Relaxed surfaces of MoV3O6 (R32)

Miller indices refer to the conventional cell with roughly a = 5.0 Å, c = 28.6 Å. A slab's termination, or an adsorbate's site, needn't be the most stable one. Unless it was free, the lattice is the bulk crystal's, which may come from another functional.

A (0001) slab (8 Mo, 48 O and 24 V atoms), relaxed in r2SCAN+rVV10 with the first 40 atoms held:
80
Lattice="4.9958 0 0 0 8.5934 0 0 0 33.3119" pbc="T T F"
V 2.519 1.33 12.053
V 0.021 5.627 12.053
O 0.785 1.212 13.065
O 3.26 2.856 13.053
O 0.897 4.205 13.054
O 3.283 5.509 13.065
O 0.762 7.153 13.053
O 3.395 8.502 13.054
Mo 0.006 2.749 14.159
Mo 2.504 7.046 14.159
V 2.481 4.181 14.378
V 4.979 8.478 14.378
O 4.177 1.285 15.473
O 1.705 2.739 15.462
O 4.177 4.193 15.452
O 1.679 5.582 15.473
O 4.203 7.036 15.462
O 1.679 8.49 15.452
V 2.481 1.297 16.546
V 4.979 5.594 16.546
Mo 0.006 2.729 16.765
Mo 2.504 7.026 16.765
O 0.897 1.273 17.871
O 3.26 2.622 17.872
O 0.785 4.266 17.86
O 3.395 5.57 17.871
O 0.762 6.918 17.872
O 3.283 8.562 17.86
V 2.519 4.148 18.872
V 0.021 8.444 18.872
V 2.488 1.25 19.229
V 4.985 5.547 19.229
O 4.213 1.129 20.223
O 1.715 2.791 20.177
O 4.102 4.109 20.2
O 1.715 5.426 20.223
O 4.213 7.088 20.177
O 1.604 8.405 20.2
V 4.985 2.67 21.172
V 2.488 6.967 21.172
Mo 2.444 4.264 7.841
Mo 4.942 8.561 7.841
O 0.641 4.217 8.329
O 3.139 8.514 8.329
O 0.827 1.535 8.383
O 3.385 2.739 8.386
O 3.325 5.832 8.383
O 0.887 7.035 8.386
V 2.506 1.402 9.441
V 0.008 5.699 9.441
V 0.002 2.797 9.653
V 2.5 7.094 9.653
O 1.715 0.025 10.685
O 4.112 1.362 10.701
O 1.703 2.699 10.743
O 4.213 4.322 10.685
O 1.614 5.659 10.701
O 4.201 6.996 10.743
V 2.486 4.228 11.699
V 4.984 8.525 11.699
V 2.504 4.078 21.518
V 0.006 8.375 21.518
O 0.783 1.282 22.503
O 3.411 2.636 22.501
O 3.28 5.578 22.503
O 0.913 6.933 22.501
O 0.786 3.973 22.593
O 3.284 8.27 22.593
Mo 2.494 1.256 23.68
Mo 4.992 5.553 23.68
V 4.983 2.551 23.826
V 2.485 6.848 23.826
O 4.154 4.06 24.814
O 1.656 8.357 24.814
O 4.08 1.2 25.015
O 1.578 2.558 25.045
O 1.582 5.497 25.015
O 4.076 6.855 25.045
V 2.469 4.028 25.391
V 4.967 8.325 25.391

A (10-14) slab (12 Mo, 72 O and 36 V atoms), relaxed in r2SCAN+rVV10:
120
Lattice="9.9401 0 0 4.8271 11.0555 0 0 0 24.4848" pbc="T T F"
O 1.531 1.572 7.332
O 6.501 1.572 7.332
O 5.653 4.427 7.338
O 10.623 4.427 7.338
O 6.495 7.15 7.445
O 11.465 7.15 7.445
O 5.647 9.887 7.421
O 10.617 9.887 7.421
Mo 2.244 3.391 7.927
Mo 7.214 3.391 7.927
V 4.98 6.179 7.892
V 9.95 6.179 7.892
V 7.137 8.922 7.895
V 12.107 8.922 7.895
V 5.013 0.558 7.965
V 9.983 0.558 7.965
O 3.349 5.048 8.44
O 8.319 5.048 8.44
O 3.887 7.763 8.424
O 8.857 7.763 8.424
O 8.237 10.494 8.437
O 13.207 10.494 8.437
O 4.04 2.264 8.48
O 9.01 2.264 8.48
V 4.911 3.891 9.146
V 9.881 3.891 9.146
Mo 2.435 1.121 9.176
Mo 7.405 1.121 9.176
V 7.372 6.654 9.226
V 12.343 6.654 9.226
V 4.835 9.328 9.21
V 9.805 9.328 9.21
O 0.718 0.133 9.725
O 5.688 0.133 9.725
O 5.671 5.721 9.674
O 10.641 5.721 9.674
O 6.547 8.479 9.727
O 11.517 8.479 9.727
O 1.576 2.974 9.802
O 6.546 2.974 9.802
O 3.259 0.936 11.047
O 8.229 0.936 11.047
O 4.064 3.706 10.963
O 9.034 3.706 10.963
O 3.183 6.529 11.019
O 8.153 6.529 11.019
O 4.07 9.269 11.076
O 9.04 9.269 11.076
V 7.348 8.395 11.513
V 12.318 8.395 11.513
V 4.923 0.046 11.573
V 9.893 0.046 11.573
V 2.455 2.764 11.562
V 7.425 2.764 11.562
Mo 4.878 5.561 11.576
Mo 9.848 5.561 11.576
O 0.913 1.64 12.227
O 5.883 1.64 12.227
O 6.586 4.457 12.245
O 11.556 4.457 12.245
O 5.827 7.24 12.237
O 10.797 7.24 12.237
O 6.366 9.979 12.213
O 11.336 9.979 12.213
V 2.487 0.484 12.915
V 7.457 0.484 12.915
Mo 4.927 3.342 12.888
Mo 9.897 3.342 12.888
V 7.394 6.11 12.89
V 12.364 6.11 12.89
V 4.841 8.844 12.922
V 9.812 8.844 12.922
O 3.218 2.342 13.393
O 8.188 2.342 13.393
O 8.13 7.929 13.376
O 13.1 7.929 13.376
O 8.989 10.677 13.441
O 13.959 10.677 13.441
O 4.049 5.206 13.513
O 9.019 5.206 13.513
O 5.757 3.198 14.732
O 10.727 3.198 14.732
O 6.515 5.96 14.704
O 11.485 5.96 14.704
O 5.653 8.74 14.694
O 10.623 8.74 14.694
O 1.726 0.433 14.76
O 6.696 0.433 14.76
V 4.851 10.585 15.19
V 9.821 10.585 15.19
V 2.485 2.257 15.258
V 7.455 2.257 15.258
V 4.892 5.018 15.287
V 9.862 5.018 15.287
Mo 7.38 7.801 15.331
Mo 12.35 7.801 15.331
O 4.054 1.129 16.025
O 9.024 1.129 16.025
O 3.441 3.816 16.004
O 8.412 3.816 16.004
O 4.118 6.727 16.091
O 9.088 6.727 16.091
O 8.383 9.465 16.062
O 13.353 9.465 16.062
V 2.447 0.043 16.533
V 7.417 0.043 16.533
V 5.152 2.709 16.541
V 10.122 2.709 16.541
Mo 7.384 5.544 16.502
Mo 12.354 5.544 16.502
V 5.191 8.298 16.556
V 10.161 8.298 16.556
O 5.819 10.059 16.938
O 10.789 10.059 16.938
O 1.699 1.753 17.048
O 6.669 1.753 17.048
O 5.745 4.495 17.035
O 10.715 4.495 17.035
O 6.61 7.319 17.243
O 11.58 7.319 17.243

A (10-17) slab (8 Mo, 48 O and 24 V atoms, net moment 0.1 μB), relaxed in r2SCAN+rVV10 with the first 32 atoms held:
80
Lattice="4.9958 0 0 -2.4979 13.8863 0 0 0 27.43" pbc="T T F"
Mo 0.006 7.204 11.305
V 2.488 1.013 11.554
O 0.762 12.971 11.611
O 1.604 2.728 11.826
O 3.26 6.371 12.041
V 2.488 4.442 12.097
O 1.679 10.172 12.307
Mo 2.504 12.138 12.346
O 0.897 0.07 12.531
O 4.213 3.675 12.741
V 0.021 1.793 12.77
V -0.017 9.448 13.1
O 0.785 7.581 13.154
O -0.793 11.241 13.292
O 3.283 1.016 13.429
V -0.017 13.035 13.483
O 1.715 4.921 13.842
V 2.519 6.804 13.813
O 3.395 8.526 14.052
Mo 2.504 10.345 14.237
O 1.679 12.311 14.276
O 0.762 2.226 14.542
V -0.01 4.154 14.486
O -0.894 5.869 14.758
V -0.01 7.583 15.029
O 0.762 9.512 14.973
O -0.818 13.313 15.239
Mo 2.504 1.393 15.278
O 3.395 3.211 15.463
V 2.519 4.934 15.702
O 1.715 6.816 15.673
V 2.481 12.589 16.032
O 0.88 1.187 7.261
V 2.224 0.39 7.948
O 3.375 1.99 7.94
O -0.761 12.492 7.997
Mo 2.492 3.44 8.738
O -1.736 9.901 8.688
V 2.582 11.739 8.725
O 1.593 13.448 8.803
V -0.045 1.298 8.991
O 0.645 3.23 9.082
O -0.872 7.142 9.387
Mo -0.132 9.043 9.482
O 0.921 10.822 9.544
O 1.702 0.544 9.795
V 0.052 12.546 9.828
O 3.295 4.477 10.173
V 2.578 6.398 10.24
O 1.639 8.133 10.277
V 2.494 9.891 10.515
O -1.673 11.761 10.526
O 4.214 1.766 10.843
V 0.017 3.647 10.902
O 0.937 5.416 11.053
O -0.858 9.147 11.363
O -1.671 10.724 16.048
O 4.185 0.486 16.278
V 0.034 2.305 16.382
O 0.791 4.166 16.456
O -0.813 8.065 16.73
V 0.023 9.936 16.784
O 0.926 11.637 17.032
Mo -0.056 13.417 17.099
O 1.73 1.559 17.285
O 3.299 5.436 17.408
V 2.435 7.322 17.434
O 1.583 9.016 17.741
V 2.623 10.733 17.867
O -1.692 12.566 17.874
O 4.313 2.707 18.186
O 0.904 6.333 18.431
Mo -0.098 4.628 18.456
V -0.093 8.065 18.518
V 2.541 2.599 18.6
O -0.807 9.88 18.557
O 3.282 7.248 19.238
V 2.906 5.422 19.316
O 1.65 3.945 19.399
O -0.746 4.807 20.279

A (0 1 -1 11) slab (12 Mo, 72 O and 36 V atoms, net moment 3.4 μB), relaxed in r2SCAN+rVV10 with the first 51 atoms held:
120
Lattice="4.9958 0 0 -2.4979 18.2772 0 0 0 29.0277" pbc="T T F"
V 2.481 0.671 11.706
O 0.897 7.344 11.745
O 1.679 2.436 11.915
O -1.713 15.729 12.122
Mo 2.504 4.341 12.272
O -0.894 10.976 12.267
Mo 2.504 17.61 12.261
O 3.283 6.222 12.412
O 4.177 1.238 12.618
V -0.017 3.003 12.828
O 0.897 14.608 12.788
V 2.488 8.028 12.918
O 1.715 9.837 12.93
O 0.762 4.823 13.274
V 0.021 6.646 13.338
O 1.705 0 13.381
V 2.519 11.631 13.423
O -1.736 13.454 13.487
O -0.783 8.44 13.831
V -0.01 10.249 13.843
V 2.481 15.274 13.934
O 3.395 3.669 13.973
O 1.679 17.039 14.143
O 0.785 12.055 14.35
Mo 0.006 0.667 14.5
O 1.604 7.301 14.494
Mo 0.006 13.936 14.489
O 0.785 2.548 14.639
O -0.818 15.841 14.846
O 3.395 10.934 15.016
V -0.01 4.354 15.145
V -0.017 17.606 15.055
O -0.783 6.163 15.158
O 3.26 1.149 15.502
V 2.519 2.972 15.566
O 1.705 14.603 15.608
V 0.021 7.957 15.65
O 0.762 9.78 15.715
O 1.715 4.766 16.059
V 2.488 6.575 16.071
V -0.017 11.6 16.161
O -1.601 18.272 16.2
O -0.818 13.365 16.371
O 3.283 8.381 16.577
O 4.102 3.627 16.722
Mo 2.504 10.262 16.716
Mo 0.006 15.27 16.727
O 0.785 17.151 16.867
O 1.679 12.167 17.073
O 0.897 7.259 17.243
V 2.481 13.932 17.283
O 0.95 14.816 7.452
O 1.61 0.044 7.934
O -1.648 13.839 7.979
Mo 2.482 12.165 8.358
V 2.501 15.549 8.543
O 1.7 17.311 8.55
O 0.638 12.319 8.746
V 0.08 14.203 8.735
V 0.04 0.744 9.045
O 0.696 2.6 8.967
O 1.78 7.465 9.145
V -0.023 17.734 9.22
O -0.742 15.899 9.402
O 3.345 10.978 9.531
O -0.679 6.097 9.608
V 0.015 4.27 9.669
O 3.267 1.156 9.881
Mo 2.383 3.058 10.041
O 1.598 14.684 10.016
Mo 0.021 7.993 10.126
O 1.83 5.014 10.323
O 0.744 9.862 10.273
V 2.723 6.783 10.36
O 0.921 0.026 10.541
V -0.011 11.609 10.613
O -0.752 13.54 10.671
O 3.308 8.507 11.125
V 2.474 10.317 11.118
O 4.142 3.636 11.155
V 0.028 15.306 11.237
O 0.733 17.134 11.289
O 1.704 12.12 11.583
V 2.51 13.917 11.61
V 2.497 0.681 17.366
O 1.715 2.478 17.409
O -1.743 15.769 17.699
O -0.872 10.999 17.839
V 2.505 17.612 17.779
V 2.481 4.278 17.875
O 3.271 6.107 17.951
O 4.244 1.076 18.291
V -0.016 2.893 18.272
V 2.55 7.915 18.422
O 0.955 14.597 18.454
O 1.666 9.619 18.644
O 0.725 4.713 18.857
Mo -0.033 6.725 18.962
Mo 2.365 11.508 18.978
O -0.902 18.203 18.977
O -1.759 13.414 19.206
O -0.773 8.567 19.343
V -0.104 10.338 19.381
O 3.414 3.54 19.489
V 2.682 15.31 19.509
O 1.767 17.055 19.659
V 0.003 13.781 19.848
O 1.661 7.195 20.066
O 0.691 12.01 20.093
O 0.749 2.34 20.188
V 0.117 0.457 20.266
V 0.006 17.36 20.455
V 0.014 4.175 20.644
O -0.677 15.525 20.559
O -0.799 5.97 20.74
O 3.371 0.818 20.984
Mo 2.569 2.58 21.01
V 2.432 6.024 21.167
O -1.508 18.166 21.58
O 1.634 4.484 21.662
